Relaxed point defects in HfNb5C6 (C2/m)

Each is one defect in a periodic cell, named by the atoms that it adds and removes. Nearby atoms may have rearranged, and its site needn't be the most stable one. Unless it was free, the lattice is the bulk crystal's, which may come from another functional.

O in place of one C atom (C35Hf6Nb30O), relaxed in r2SCAN:
72
Lattice="3.6906 0 -10.4022 -4.5848 -4.7781 -10.4132 -9.1695 0 -20.8264" pbc="T T T"
Nb -7.324 -3.202 -33.815
C -6.403 -1.6 -32.552
C -9.157 -3.178 -32.548
Hf -5.484 0 -31.207
C -7.311 -3.168 -29.92
Nb -6.487 -1.694 -28.692
Nb -9.182 -3.172 -28.611
C -11.022 -3.186 -27.343
C -5.484 -3.163 -27.34
C -8.231 -1.597 -27.347
O -5.511 0 -27.283
Nb -10.042 -1.601 -26.06
Nb -7.311 -3.168 -26.047
Nb -4.506 -1.698 -25.933
C -9.157 -3.179 -24.709
C -3.64 -3.176 -24.711
C -6.39 -1.6 -24.718
C -3.665 0 -24.732
Nb -5.53 -3.194 -23.39
Nb -8.242 -1.581 -23.418
Nb -2.739 -1.576 -23.402
Nb -5.478 0 -23.444
C -7.336 -3.184 -22.138
C -1.818 -3.178 -22.139
C -4.572 -1.6 -22.135
C -7.325 0 -22.125
C -1.809 0 -22.114
Nb -9.138 -3.183 -20.86
Nb -6.412 -1.595 -20.857
Nb -3.659 -3.198 -20.836
Hf -3.657 0 -20.776
C -5.494 -3.176 -19.502
C -8.26 -1.595 -19.493
C -2.727 -1.61 -19.507
C -5.525 0 -19.514
Nb -1.902 -3.084 -18.278
Nb -7.231 0 -18.289
Nb -7.352 -3.152 -18.207
Nb -4.597 -1.606 -18.198
Nb -1.801 0 -18.204
C -3.646 -3.181 -16.934
C -6.437 -1.592 -16.929
C -0.9 -1.615 -16.926
C -3.645 0 -16.908
Nb -5.458 -3.177 -15.647
Nb -2.727 -1.61 -15.634
Hf -5.511 0 -15.62
Hf 0.014 0 -15.618
Nb 0.079 -3.08 -15.52
C -1.805 -3.178 -14.305
C -4.573 -1.599 -14.295
C 0.945 -1.602 -14.298
C -1.842 0 -14.314
Nb 1.848 0 -13.058
Nb -3.657 -3.197 -13.004
Nb -0.945 -1.584 -12.977
Nb -3.656 0 -13.02
C -2.751 -1.595 -11.725
C 0.026 0 -11.707
Nb -1.827 -3.183 -10.444
Nb -4.553 -1.595 -10.446
Nb 0.926 -1.58 -10.423
Hf -1.83 0 -10.389
C -3.675 -3.183 -9.08
C -0.909 -1.602 -9.089
C -3.677 0 -9.108
C 1.847 0 -9.098
Nb -2.768 -1.626 -7.794
Nb 0.038 0 -7.797
C -1.816 0 -6.513
Hf 1.838 0 -5.191
C 0.005 0 -3.911

F in place of one C atom (C35FHf6Nb30), relaxed in r2SCAN:
72
Lattice="3.6906 0 -10.4022 -4.5848 -4.7781 -10.4132 -9.1695 0 -20.8264" pbc="T T T"
Nb -7.322 -3.21 -33.805
C -6.402 -1.598 -32.553
C -9.157 -3.179 -32.547
Hf -5.487 0 -31.195
C -7.315 -3.174 -29.928
Nb -6.513 -1.737 -28.733
Nb -9.185 -3.167 -28.606
C -11.029 -3.192 -27.342
C -5.484 -3.157 -27.337
C -8.226 -1.593 -27.348
F -5.519 0 -27.267
Nb -7.305 -3.156 -26.06
Nb -10.04 -1.608 -26.071
Nb -4.48 -1.745 -25.889
C -9.155 -3.182 -24.708
C -3.633 -3.186 -24.705
C -6.391 -1.598 -24.72
C -3.665 0 -24.736
Nb -5.473 0 -23.462
Nb -5.538 -3.194 -23.378
Nb -8.239 -1.587 -23.403
Nb -2.737 -1.568 -23.392
C -7.334 -3.19 -22.138
C -1.818 -3.18 -22.14
C -4.572 -1.599 -22.134
C -7.326 0 -22.126
C -1.806 0 -22.114
Nb -9.127 -3.181 -20.873
Nb -6.413 -1.596 -20.871
Nb -3.662 -3.21 -20.849
Hf -3.656 0 -20.783
C -5.493 -3.176 -19.502
C -8.26 -1.593 -19.491
C -2.73 -1.604 -19.515
C -5.509 0 -19.524
Nb -1.929 -3.041 -18.32
Nb -7.171 0 -18.338
Nb -7.363 -3.14 -18.197
Nb -4.6 -1.611 -18.193
Nb -1.79 0 -18.197
C -3.641 -3.185 -16.934
C -6.444 -1.586 -16.929
C -0.899 -1.622 -16.923
C -3.642 0 -16.907
Nb -5.456 -3.17 -15.657
Nb -2.72 -1.622 -15.647
Hf -5.521 0 -15.622
Hf 0.009 0 -15.622
Nb 0.105 -3.033 -15.476
C -1.807 -3.18 -14.307
C -4.57 -1.596 -14.295
C 0.952 -1.593 -14.292
C -1.846 0 -14.312
Nb 1.859 0 -13.056
Nb -3.654 -3.191 -12.99
Nb -0.953 -1.584 -12.965
Nb -3.655 0 -13.029
C -2.749 -1.588 -11.725
C 0.021 0 -11.708
Nb -1.828 -3.182 -10.458
Nb -4.542 -1.597 -10.459
Nb 0.922 -1.568 -10.436
Hf -1.833 0 -10.381
C -3.676 -3.185 -9.078
C -0.908 -1.602 -9.089
C -3.676 0 -9.107
C 1.847 0 -9.095
Nb -2.779 -1.638 -7.783
Nb 0.053 0 -7.792
C -1.817 0 -6.517
Hf 1.76 0 -5.133
C -0.008 0 -3.905

As in place of one C atom (AsC35Hf6Nb30), relaxed in r2SCAN:
72
Lattice="3.6906 0 -10.4022 -4.5848 -4.7781 -10.4132 -9.1695 0 -20.8264" pbc="T T T"
Nb -9.053 -3.301 -36.281
Nb -7.297 -3.173 -33.818
C -9.16 -3.185 -32.566
C -6.394 -1.604 -32.559
C -6.381 -4.773 -32.512
Nb -8.244 -1.599 -31.186
C -7.336 -3.145 -29.97
Nb -6.48 -4.589 -28.722
Nb -11.92 -4.764 -28.637
Nb -9.177 -3.201 -28.638
Nb -6.391 -1.596 -28.637
C -8.233 -4.769 -27.325
C -10.997 -3.18 -27.341
C -5.485 -3.162 -27.339
C -8.245 -1.603 -27.346
C -5.474 -0.006 -27.326
Nb -7.331 -3.176 -26.013
Nb -10.078 -1.594 -26.029
Nb -4.582 -1.598 -26.019
Hf -4.498 -4.668 -25.93
C -6.416 -4.773 -24.716
C -9.158 -3.17 -24.707
C -3.628 -3.146 -24.669
C -6.404 -1.596 -24.715
C -3.632 -0.041 -24.684
Nb -5.523 -3.167 -23.41
Nb -8.217 -1.582 -23.442
Nb -2.71 -1.582 -23.437
Nb -5.51 -0.033 -23.407
C -4.561 -4.77 -22.136
C -7.335 -3.172 -22.137
C -1.819 -3.183 -22.122
C -4.583 -1.608 -22.126
C -7.315 -0.001 -22.123
Nb -9.149 -3.171 -20.869
Nb -3.675 -3.179 -20.864
Hf -9.157 -0.017 -20.852
Hf -6.407 -4.77 -20.845
Nb -6.42 -1.586 -20.787
Nb -0.896 -1.601 -20.776
Hf -3.664 -0.003 -20.838
C -8.261 -4.771 -19.53
C -5.491 -3.171 -19.512
C -8.245 -1.6 -19.51
C -2.736 -1.6 -19.511
C -5.505 -0.004 -19.525
Nb -1.94 -3.365 -18.342
Nb -4.589 -4.776 -18.223
Nb -7.32 -3.187 -18.23
Nb -4.558 -1.595 -18.227
As -0.921 -1.631 -16.954
C -6.395 -4.773 -16.917
C -3.668 -3.183 -16.933
C -6.424 -1.603 -16.933
Hf -2.736 -4.77 -15.612
Nb -5.483 -3.181 -15.619
Hf -5.491 -0.001 -15.621
Nb -2.892 -1.58 -15.464
C -1.813 -3.178 -14.283
C -4.629 -1.596 -14.259
C 0.949 -1.598 -14.276
Nb -3.672 -3.186 -12.994
Nb -0.902 -1.589 -13.012
Nb -3.668 -0.004 -12.995
Nb 1.862 -0.017 -12.996
C -2.75 -1.603 -11.723
Nb -1.828 -3.192 -10.449
C 1.819 -0.046 -9.165
C -3.664 -3.183 -9.102
C -0.863 -1.599 -9.149
Nb -2.553 -1.592 -7.909
C -0.005 -0.002 -3.902

B in place of one C atom (BC35Hf6Nb30), relaxed in r2SCAN:
72
Lattice="3.6906 0 -10.4022 -4.5848 -4.7781 -10.4132 -9.1695 0 -20.8264" pbc="T T T"
Nb -7.315 -3.189 -33.832
C -9.16 -3.176 -32.552
C -6.4 -1.602 -32.547
Nb -5.48 -3.182 -31.228
C -7.318 -3.182 -29.918
Nb -9.157 -3.185 -28.633
Nb -6.406 -1.598 -28.636
C -10.999 -3.172 -27.351
C -5.487 -3.179 -27.342
C -8.252 -1.605 -27.345
B -5.463 0 -27.334
Nb -7.324 -3.184 -26.027
Nb -10.085 -1.597 -26.033
Nb -4.564 -1.602 -26.015
C -9.16 -3.176 -24.712
C -3.64 -3.182 -24.699
C -6.406 -1.605 -24.703
C -3.656 0 -24.719
Nb -5.487 -3.186 -23.424
Nb -8.245 -1.594 -23.423
Nb -2.731 -1.589 -23.419
Nb -5.49 0 -23.425
C -7.333 -3.178 -22.142
C -1.815 -3.176 -22.134
C -4.575 -1.603 -22.138
C -7.319 0 -22.124
C -1.799 0 -22.117
Nb -3.653 -3.186 -20.819
Nb -6.41 -1.596 -20.827
Nb -0.895 -1.596 -20.815
Hf -9.168 0 -20.822
Hf -3.654 0 -20.828
C -5.49 -3.177 -19.504
C -8.245 -1.606 -19.513
C -2.733 -1.596 -19.505
C -5.497 0 -19.527
Nb -7.333 -3.189 -18.222
Nb -1.821 -3.18 -18.222
Nb -4.572 -1.593 -18.22
Nb -7.312 0 -18.239
Nb -1.816 0 -18.213
C -3.667 -3.173 -16.932
C -6.415 -1.606 -16.938
C -0.903 -1.599 -16.929
C -3.646 0 -16.915
Nb -5.5 -3.181 -15.62
Nb 0.021 -3.176 -15.602
Nb -2.74 -1.594 -15.614
Hf -5.501 0 -15.619
Hf 0.018 0 -15.611
C -1.821 -3.173 -14.29
C -4.576 -1.602 -14.299
C 0.945 -1.596 -14.286
C -1.834 0 -14.314
Nb -3.66 -3.184 -13.01
Nb -0.902 -1.592 -13.01
Nb -3.664 0 -13.014
Nb 1.859 0 -12.993
C -2.749 -1.6 -11.728
C 0.024 0 -11.706
Nb -1.826 -3.182 -10.413
Nb 0.932 -1.592 -10.406
Hf -1.826 0 -10.41
C -3.66 -3.172 -9.1
C -0.906 -1.601 -9.091
C -3.676 0 -9.112
C 1.836 0 -9.107
Nb -2.748 -1.589 -7.809
Nb 0.009 0 -7.807
C -1.821 0 -6.505
Hf 1.82 0 -5.184
C -0.014 0 -3.9

N in place of one C atom (C35Hf6NNb30), relaxed in r2SCAN:
72
Lattice="3.6906 0 -10.4022 -4.5848 -4.7781 -10.4132 -9.1695 0 -20.8264" pbc="T T T"
N -10.063 -4.776 -37.723
Hf -11.885 -4.776 -36.45
C -8.243 -4.776 -35.138
Nb -10.068 -4.776 -33.842
Nb -7.316 -3.19 -33.828
C -11.902 -4.776 -32.534
C -6.387 -4.776 -32.528
C -9.155 -3.174 -32.549
C -6.4 -1.6 -32.549
Hf -8.233 -4.776 -31.207
C -10.101 -4.776 -29.927
C -7.31 -3.168 -29.913
Nb -6.435 -1.635 -28.655
Nb -11.898 -4.776 -28.643
Nb -6.396 -4.777 -28.624
Nb -9.169 -3.181 -28.623
C -8.228 -4.776 -27.324
C -11.009 -3.178 -27.345
C -5.482 -3.168 -27.341
C -8.234 -1.598 -27.346
Hf -10.081 -4.776 -26.031
Hf -4.564 -4.776 -26.026
Nb -7.316 -3.176 -26.03
Nb -10.059 -1.594 -26.042
Nb -4.534 -1.638 -25.982
C -6.417 -4.776 -24.727
C -9.157 -3.174 -24.709
C -3.641 -3.172 -24.709
C -6.392 -1.597 -24.714
Nb -8.24 -4.776 -23.427
Nb -2.738 -4.776 -23.449
Nb -5.506 -3.188 -23.411
Nb -8.24 -1.583 -23.426
Nb -2.731 -1.585 -23.415
C -4.554 -4.776 -22.118
C -7.331 -3.176 -22.138
C -1.815 -3.175 -22.136
C -4.57 -1.6 -22.136
Hf -6.407 -4.776 -20.815
Hf -0.893 -4.776 -20.809
Nb -9.151 -3.182 -20.836
Nb -3.651 -3.185 -20.818
Nb -6.409 -1.59 -20.83
C -8.259 -4.776 -19.523
C -2.737 -4.776 -19.516
C -5.488 -3.173 -19.502
C -8.251 -1.597 -19.499
C -2.725 -1.606 -19.5
Nb -4.561 -4.776 -18.214
Nb -7.334 -3.173 -18.219
Nb -1.851 -3.14 -18.241
Nb -4.584 -1.593 -18.21
C -6.399 -4.776 -16.92
C -3.649 -3.177 -16.933
C -6.424 -1.597 -16.931
C -0.897 -1.606 -16.928
Nb -5.474 -3.18 -15.63
Nb 0.051 -3.136 -15.57
Nb -2.731 -1.598 -15.616
C -4.578 -4.776 -14.322
C -1.807 -3.177 -14.301
C -4.572 -1.6 -14.296
C 0.944 -1.602 -14.295
Nb -3.655 -3.192 -13.013
Nb -0.921 -1.586 -12.998
C -2.746 -1.599 -11.725
Nb -1.824 -3.184 -10.417
Nb -4.567 -1.593 -10.422
Nb 0.933 -1.589 -10.405
C -3.666 -3.178 -9.086
C -0.903 -1.601 -9.089
Nb -2.749 -1.601 -7.806
